Relaxed structures: Pbcn Mo2C(010) on I41/amd TiO2(101)

3 cells of Mo2C(010) on 4 of TiO2(101), with [001] along [1-1-1]; the film is strained by +5.0% and +0.2% in the plane and −2.3% along its normal. The learned potential PET-MAD placed the film on the substrate, for up to three pairs of terminations. DFT then relaxed up to 6 Å on each side of the interface, with the rest of the substrate held and the rest of the film rigid, and the same atoms of each slab alone.

The interface (24 C, 48 Mo, 96 O and 48 Ti atoms), relaxed in r2SCAN+rVV10:
216
Lattice="1.8927 5.1208 0 -13.2486 5.1208 0 0 0 44.8" pbc="T T F"
O -0.004 0.949 6.604
O -9.468 6.07 6.604
O -5.682 6.07 6.604
O -1.897 6.07 6.604
O -5.68 3.062 7.237
O -1.895 3.062 7.237
O -11.358 8.183 7.237
O -7.573 8.183 7.237
Ti -3.789 2.561 7.458
Ti -0.004 2.561 7.458
Ti -9.467 7.681 7.458
Ti -5.682 7.681 7.458
O -11.359 4.516 8.008
O -7.574 4.516 8.008
O -3.788 4.516 8.008
O -0.003 4.516 8.008
Ti -9.472 4.893 8.026
Ti -5.687 4.893 8.026
Ti -1.901 4.893 8.026
Ti -11.365 10.013 8.026
O -3.787 1.625 8.967
O -0.002 1.625 8.967
O -9.465 6.746 8.967
O -5.68 6.746 8.967
O -9.465 4.502 10.065
O -5.679 4.502 10.065
O -1.894 4.502 10.065
O -11.357 9.622 10.065
Ti 0.004 1.137 10.862
Ti -9.459 6.258 10.862
Ti -5.674 6.258 10.862
Ti -1.889 6.258 10.862
O -1.893 1.54 10.988
O -11.356 6.661 10.988
O -7.571 6.661 10.988
O -3.785 6.661 10.988
O -7.571 3.019 11.543
O -3.785 3.019 11.543
O 0 3.019 11.543
O -9.463 8.139 11.543
Ti -5.678 3.386 11.689
Ti -1.893 3.386 11.689
Ti -11.356 8.506 11.689
Ti -7.571 8.506 11.689
O 0 0.108 12.423
O -9.463 5.229 12.423
O -5.678 5.229 12.423
O -1.893 5.229 12.423
O -5.678 3.053 13.594
O -1.893 3.053 13.594
O -11.356 8.174 13.594
O -7.571 8.174 13.594
Ti -9.463 4.897 14.327
Ti -5.678 4.897 14.327
Ti -1.893 4.897 14.327
Ti -11.356 10.018 14.327
O -11.356 5.264 14.473
O -7.571 5.264 14.473
O -3.785 5.264 14.473
O 0 5.264 14.473
O -3.785 1.62 15.061
O 0 1.62 15.061
O -9.463 6.74 15.061
O -5.678 6.74 15.061
Ti -1.893 1.986 15.207
Ti -11.356 7.107 15.207
Ti -7.571 7.107 15.207
Ti -3.785 7.107 15.207
O -9.463 3.83 15.94
O -5.678 3.83 15.94
O -1.893 3.83 15.94
O -11.356 8.951 15.94
O -1.893 1.654 17.111
O -11.356 6.775 17.111
O -7.571 6.775 17.111
O -3.785 6.775 17.111
Ti -5.678 3.498 17.845
Ti -1.893 3.498 17.845
Ti -11.356 8.618 17.845
Ti -7.571 8.618 17.845
O -7.571 3.865 17.991
O -3.785 3.865 17.991
O 0 3.865 17.991
O -9.463 8.985 17.991
O 0 0.221 18.578
O -9.463 5.341 18.578
O -5.678 5.341 18.578
O -1.893 5.341 18.578
Ti -11.356 5.708 18.724
Ti -7.571 5.708 18.724
Ti -3.785 5.708 18.724
Ti 0 5.708 18.724
O -5.678 2.431 19.457
O -1.893 2.431 19.457
O -11.356 7.552 19.457
O -7.571 7.552 19.457
O -11.356 5.376 20.629
O -7.571 5.376 20.629
O -3.785 5.376 20.629
O 0 5.376 20.629
Ti -1.893 2.099 21.362
Ti -11.356 7.219 21.362
Ti -7.571 7.219 21.362
Ti -3.785 7.219 21.362
O -3.784 2.46 21.528
O 0.012 2.453 21.515
O -9.448 7.609 21.517
O -5.67 7.61 21.499
O -9.465 3.936 22.149
O -1.89 3.941 22.059
O -11.355 9.066 22.099
O -5.677 3.929 22.158
Ti -7.564 4.313 22.222
Ti -0.002 4.33 22.177
Ti -9.47 9.426 22.245
Ti -3.774 4.287 22.276
O -7.468 6.148 22.931
O -11.229 6.172 22.942
O -1.856 1.016 22.986
O -3.76 6.16 23
O -0.087 3.923 24.083
O -3.733 3.985 24.187
O -7.675 4.057 24.208
O -9.589 9.21 24.219
Ti -3.793 5.695 24.817
Ti -11.126 5.93 24.799
Ti -7.544 5.894 24.823
O -9.32 6.653 24.775
O 0.139 1.051 24.934
Ti 0.055 5.651 24.91
O -5.658 6.372 24.899
O -1.872 6.058 25.12
Ti 0.047 2.82 25.592
Ti -7.516 2.98 25.793
O -1.786 2.448 25.925
Ti -9.376 8.303 25.925
O -5.68 2.485 25.973
O -11.287 7.566 26.017
O -7.531 7.592 26.02
O -10.292 4.869 26.151
Ti -3.77 2.559 26.301
O 0.401 4.596 26.406
O -7.279 4.971 26.5
O -4.248 4.581 26.596
C -1.487 6.278 27.902
C -10.225 9.527 27.883
Mo 1.268 3.437 28.011
Mo -5.938 3.939 27.956
Mo -7.425 6.73 27.96
C -5.705 7.876 27.974
Mo -1.594 2.224 28.055
Mo -10.376 5.474 28.069
Mo -3.114 5.082 28.155
C -11.126 7.002 29.235
Mo -9.34 8.192 29.248
C -2.25 3.653 29.348
Mo -8.543 4.105 29.329
Mo -0.503 4.967 29.325
C -6.728 5.31 29.328
Mo -12.912 5.797 29.307
Mo -4.097 2.457 29.393
Mo -4.947 6.568 29.392
Mo -11.884 8.299 30.83
Mo -1.589 2.342 30.94
Mo -5.982 4.066 30.873
Mo -3.029 4.898 30.924
C 0.87 5.338 30.86
Mo -10.444 5.75 30.927
Mo -7.446 6.618 30.886
C -3.56 7.05 30.902
C -8.021 8.733 30.852
Mo -4.001 2.405 32.324
C -0.081 2.77 32.311
Mo -8.427 4.084 32.283
C -4.531 4.492 32.328
Mo -0.599 4.877 32.297
Mo -12.819 5.797 32.283
C -8.926 6.181 32.306
Mo -5.041 6.585 32.298
Mo -9.459 8.271 32.287
C -1.363 6.19 33.816
C -5.779 7.897 33.816
C -10.195 9.604 33.816
Mo -1.508 2.293 33.854
Mo -5.924 4 33.854
Mo -3.111 4.966 33.856
Mo -10.34 5.707 33.854
Mo -7.527 6.673 33.856
Mo -11.943 8.38 33.856
Mo -4.078 2.368 35.257
C -2.311 3.627 35.253
Mo -8.495 4.075 35.257
Mo -0.544 4.886 35.253
C -6.727 5.334 35.253
Mo -12.911 5.782 35.257
Mo -4.96 6.593 35.253
C -11.143 7.041 35.253
Mo -9.376 8.3 35.253
Mo -1.632 2.353 36.812
Mo -6.048 4.059 36.812
Mo -2.989 4.91 36.814
C 0.841 5.338 36.834
Mo -10.465 5.766 36.812
Mo -7.405 6.617 36.814
C -3.575 7.044 36.834
Mo -11.821 8.324 36.814
C -7.992 8.751 36.834
Mo -3.927 2.554 37.988
Mo -8.343 4.261 37.988
Mo -0.698 4.704 37.987
Mo -12.76 5.968 37.988
Mo -5.114 6.411 37.987
Mo -9.53 8.118 37.987
C -0.098 2.776 38.286
C -4.514 4.483 38.286
C -8.93 6.19 38.286

The strained slab of Pbcn Mo2C(010) alone (24 C and 48 Mo atoms), relaxed in r2SCAN+rVV10:
72
Lattice="1.8927 5.1208 0 -13.2486 5.1208 0 0 0 24" pbc="T T F"
C -1.354 6.228 6.803
C -5.77 7.935 6.803
C -10.186 9.642 6.803
Mo -1.515 2.16 7.068
Mo -5.931 3.867 7.068
Mo -3.086 5.174 7.068
Mo -10.348 5.574 7.068
Mo -7.502 6.881 7.068
Mo -11.918 8.588 7.068
Mo -4.119 2.46 8.209
C -2.3 3.667 8.191
Mo -8.535 4.167 8.209
Mo -0.482 4.873 8.209
C -6.717 5.374 8.191
Mo -12.951 5.874 8.209
Mo -4.898 6.58 8.209
C -11.133 7.081 8.191
Mo -9.314 8.287 8.209
Mo -1.583 2.426 9.805
Mo -5.999 4.133 9.805
Mo -3.019 4.908 9.805
C 0.854 5.374 9.769
Mo -10.415 5.84 9.805
Mo -7.435 6.615 9.805
C -3.562 7.081 9.769
Mo -11.851 8.322 9.805
C -7.978 8.788 9.769
Mo -3.993 2.421 11.199
C -0.092 2.814 11.226
Mo -8.409 4.128 11.199
C -4.508 4.521 11.226
Mo -0.609 4.914 11.198
Mo -12.825 5.835 11.199
C -8.925 6.228 11.226
Mo -5.025 6.621 11.198
Mo -9.441 8.328 11.198
C -1.355 6.228 12.722
C -5.771 7.935 12.722
C -10.187 9.642 12.722
Mo -1.5 2.331 12.761
Mo -5.916 4.038 12.761
Mo -3.102 5.004 12.762
Mo -10.332 5.745 12.761
Mo -7.518 6.711 12.762
Mo -11.934 8.418 12.762
Mo -4.07 2.406 14.163
C -2.302 3.665 14.16
Mo -8.486 4.113 14.163
Mo -0.535 4.924 14.16
C -6.718 5.372 14.16
Mo -12.902 5.82 14.163
Mo -4.952 6.631 14.16
C -11.135 7.079 14.16
Mo -9.368 8.338 14.16
Mo -1.624 2.39 15.719
Mo -6.04 4.097 15.719
Mo -2.98 4.948 15.72
C 0.849 5.375 15.741
Mo -10.456 5.804 15.719
Mo -7.397 6.655 15.72
C -3.567 7.082 15.741
Mo -11.813 8.362 15.72
C -7.983 8.789 15.741
Mo -3.919 2.592 16.894
Mo -8.335 4.299 16.894
Mo -0.689 4.742 16.894
Mo -12.751 6.006 16.894
Mo -5.105 6.449 16.894
Mo -9.522 8.155 16.894
C -0.089 2.814 17.192
C -4.505 4.521 17.192
C -8.921 6.228 17.192

The interface (24 C, 48 Mo, 96 O and 48 Ti atoms), relaxed in r2SCAN+rVV10:
216
Lattice="1.8927 5.1208 0 -13.2486 5.1208 0 0 0 44.8" pbc="T T F"
O -0.004 0.949 6.672
O -9.468 6.07 6.672
O -5.682 6.07 6.672
O -1.897 6.07 6.672
O -5.68 3.062 7.305
O -1.895 3.062 7.305
O -11.358 8.183 7.305
O -7.573 8.183 7.305
Ti -3.789 2.561 7.527
Ti -0.004 2.561 7.527
Ti -9.467 7.681 7.527
Ti -5.682 7.681 7.527
O -11.359 4.516 8.076
O -7.574 4.516 8.076
O -3.788 4.516 8.076
O -0.003 4.516 8.076
Ti -9.472 4.893 8.095
Ti -5.687 4.893 8.095
Ti -1.901 4.893 8.095
Ti -11.365 10.013 8.095
O -3.787 1.625 9.036
O -0.002 1.625 9.036
O -9.465 6.746 9.036
O -5.68 6.746 9.036
O -9.465 4.502 10.133
O -5.679 4.502 10.133
O -1.894 4.502 10.133
O -11.357 9.622 10.133
Ti 0.004 1.137 10.931
Ti -9.459 6.258 10.931
Ti -5.674 6.258 10.931
Ti -1.889 6.258 10.931
O -1.893 1.54 11.057
O -11.356 6.661 11.057
O -7.571 6.661 11.057
O -3.785 6.661 11.057
O -7.571 3.019 11.612
O -3.785 3.019 11.612
O 0 3.019 11.612
O -9.463 8.139 11.612
Ti -5.678 3.386 11.758
Ti -1.893 3.386 11.758
Ti -11.356 8.506 11.758
Ti -7.571 8.506 11.758
O 0 0.108 12.491
O -9.463 5.229 12.491
O -5.678 5.229 12.491
O -1.893 5.229 12.491
O -5.678 3.053 13.663
O -1.893 3.053 13.663
O -11.356 8.174 13.663
O -7.571 8.174 13.663
Ti -9.463 4.897 14.396
Ti -5.678 4.897 14.396
Ti -1.893 4.897 14.396
Ti -11.356 10.018 14.396
O -11.356 5.264 14.542
O -7.571 5.264 14.542
O -3.785 5.264 14.542
O 0 5.264 14.542
O -3.785 1.62 15.129
O 0 1.62 15.129
O -9.463 6.74 15.129
O -5.678 6.74 15.129
Ti -1.893 1.986 15.275
Ti -11.356 7.107 15.275
Ti -7.571 7.107 15.275
Ti -3.785 7.107 15.275
O -9.463 3.83 16.009
O -5.678 3.83 16.009
O -1.893 3.83 16.009
O -11.356 8.951 16.009
O -1.893 1.654 17.18
O -11.356 6.775 17.18
O -7.571 6.775 17.18
O -3.785 6.775 17.18
Ti -5.678 3.498 17.913
Ti -1.893 3.498 17.913
Ti -11.356 8.618 17.913
Ti -7.571 8.618 17.913
O -7.571 3.865 18.059
O -3.785 3.865 18.059
O 0 3.865 18.059
O -9.463 8.985 18.059
O 0 0.221 18.647
O -9.463 5.341 18.647
O -5.678 5.341 18.647
O -1.893 5.341 18.647
Ti -11.356 5.708 18.793
Ti -7.571 5.708 18.793
Ti -3.785 5.708 18.793
Ti 0 5.708 18.793
O -5.678 2.431 19.526
O -1.893 2.431 19.526
O -11.356 7.552 19.526
O -7.571 7.552 19.526
O -11.356 5.376 20.697
O -7.571 5.376 20.697
O -3.785 5.376 20.697
O 0 5.376 20.697
Ti -1.893 2.099 21.431
Ti -11.356 7.219 21.431
Ti -7.571 7.219 21.431
Ti -3.785 7.219 21.431
O 0 2.501 21.525
O -3.78 2.446 21.645
O -9.459 7.545 21.636
O -5.683 7.595 21.57
O -5.687 3.949 22.082
O -11.331 9.037 22.135
O -9.456 3.948 22.174
O -1.903 3.946 22.256
Ti -7.558 4.295 22.269
Ti -3.804 4.319 22.291
Ti 0.008 4.263 22.322
Ti -9.475 9.438 22.268
O -1.697 1.012 22.974
O -11.542 6.147 23.1
O -7.479 6.145 23.058
O -3.88 6.175 23.052
O -4.064 4.04 24.209
O 0.165 3.995 24.227
O -9.394 9.084 24.181
O -7.444 3.918 24.289
Ti -1.866 0.752 24.788
O -1.85 6.274 24.807
Ti -7.505 5.641 24.875
Ti -3.686 5.815 24.927
O -9.463 6.145 24.892
Ti -11.381 5.744 24.982
O -1.832 2.636 25.232
O -0.012 0.984 25.547
O -5.76 6.165 25.53
Ti -9.363 7.886 25.633
Ti -3.633 2.987 25.724
O -5.569 2.448 25.825
O -11.324 7.649 25.926
Ti -0.063 2.961 26.024
Ti -7.378 3.091 26.224
O -7.526 7.721 26.325
O -3.192 4.71 26.422
O -11.444 4.511 26.548
O -0.356 4.944 26.475
O -8.059 4.919 26.606
Mo -6.54 6.139 27.682
C -1.269 2.622 27.787
Mo -0.996 0.552 27.925
Mo -5.372 2.332 27.919
Mo -9.774 4.207 27.865
C -5.836 4.265 27.857
Mo -10.576 8.194 27.879
Mo -1.744 4.735 27.966
C -10.125 6.205 27.998
Mo -2.785 2.254 29.224
C -7.026 7.736 29.21
Mo 0.073 3.114 29.346
C -2.692 6.022 29.281
C -11.44 9.543 29.314
Mo -4.442 4.785 29.394
Mo -11.607 5.644 29.412
Mo -7.212 3.823 29.456
Mo -8.774 6.557 29.463
Mo -9.771 3.967 30.705
Mo -6.219 6.418 30.707
Mo -0.919 0.607 30.78
Mo -5.311 2.2 30.816
C -3.581 3.486 30.802
Mo -1.852 4.716 30.771
C -12.414 6.948 30.844
Mo -10.674 8.22 30.806
C -7.987 5.186 30.859
Mo -2.815 2.197 32.274
Mo 0.047 3.116 32.287
Mo -7.25 3.87 32.317
Mo -4.347 4.802 32.293
C -0.433 5.217 32.305
Mo -11.658 5.601 32.293
Mo -8.744 6.534 32.31
C -4.861 6.893 32.307
C -9.235 8.635 32.31
Mo -0.874 0.558 33.765
Mo -5.29 2.265 33.765
C -1.378 2.65 33.763
Mo -9.706 3.972 33.765
C -5.794 4.357 33.763
Mo -1.88 4.742 33.763
C -10.211 6.064 33.763
Mo -6.296 6.449 33.763
Mo -10.712 8.156 33.763
C -2.643 6.061 35.225
C -7.059 7.767 35.225
C -11.475 9.474 35.225
Mo -2.79 2.175 35.273
Mo 0.03 3.117 35.277
Mo -7.206 3.882 35.273
Mo -4.386 4.824 35.277
Mo -11.623 5.588 35.273
Mo -8.802 6.531 35.277
Mo -0.887 0.556 36.693
Mo -5.303 2.263 36.693
Mo -9.72 3.969 36.693
Mo -1.868 4.728 36.681
Mo -6.284 6.434 36.681
Mo -10.7 8.142 36.681
C -3.587 3.498 36.776
C -8.003 5.204 36.776
C -12.42 6.911 36.776
Mo -2.588 2.081 38.013
Mo -0.176 3.211 38.013
Mo -7.004 3.788 38.013
Mo -4.592 4.918 38.013
Mo -11.421 5.494 38.013
Mo -9.008 6.625 38.013
C -0.437 5.204 38.224
C -4.854 6.912 38.224
C -9.27 8.618 38.224

The strained slab of Pbcn Mo2C(010) alone (24 C and 48 Mo atoms), relaxed in r2SCAN+rVV10:
72
Lattice="1.8927 5.1208 0 -13.2486 5.1208 0 0 0 24" pbc="T T F"
C -1.395 2.628 6.753
C -5.811 4.335 6.753
C -10.227 6.042 6.753
Mo -1.197 0.624 6.929
Mo -5.613 2.33 6.929
Mo -10.03 4.037 6.929
Mo -1.592 4.634 6.929
Mo -6.008 6.34 6.929
Mo -10.425 8.047 6.929
C -2.657 6.043 8.17
C -7.073 7.75 8.17
C -11.489 9.457 8.17
Mo -2.803 2.119 8.349
Mo 0.014 3.138 8.348
Mo -7.219 3.826 8.349
Mo -4.402 4.845 8.348
Mo -11.636 5.533 8.349
Mo -8.819 6.552 8.348
Mo -0.921 0.527 9.742
Mo -5.338 2.234 9.742
Mo -9.754 3.941 9.742
Mo -1.868 4.732 9.742
Mo -6.284 6.439 9.742
Mo -10.7 8.146 9.742
C -3.603 3.483 9.768
C -8.019 5.19 9.768
C -12.435 6.897 9.768
Mo -2.844 2.167 11.255
Mo 0.054 3.09 11.255
Mo -7.261 3.874 11.255
Mo -4.362 4.797 11.255
C -0.447 5.189 11.265
Mo -11.677 5.581 11.255
Mo -8.779 6.504 11.255
C -4.864 6.896 11.265
C -9.28 8.603 11.265
Mo -0.891 0.538 12.727
Mo -5.308 2.245 12.727
C -1.396 2.63 12.725
Mo -9.724 3.952 12.727
C -5.812 4.337 12.725
Mo -1.898 4.722 12.724
C -10.229 6.044 12.725
Mo -6.314 6.429 12.724
Mo -10.73 8.136 12.724
Mo -2.808 2.155 14.235
Mo 0.012 3.097 14.239
Mo -7.224 3.862 14.235
Mo -4.404 4.804 14.239
Mo -11.641 5.569 14.235
C -2.661 6.041 14.186
Mo -8.82 6.511 14.239
C -7.077 7.747 14.186
C -11.493 9.454 14.186
Mo -1.886 4.708 15.643
Mo -6.302 6.415 15.643
Mo -10.718 8.122 15.643
Mo -0.905 0.536 15.655
Mo -5.321 2.243 15.655
C -3.605 3.478 15.738
Mo -9.738 3.95 15.655
C -8.021 5.184 15.738
C -12.438 6.891 15.738
Mo -2.606 2.061 16.974
Mo -0.194 3.191 16.975
Mo -7.022 3.768 16.974
Mo -4.61 4.898 16.975
Mo -11.439 5.474 16.974
Mo -9.026 6.605 16.975
C -0.455 5.185 17.185
C -4.872 6.892 17.185
C -9.288 8.598 17.185
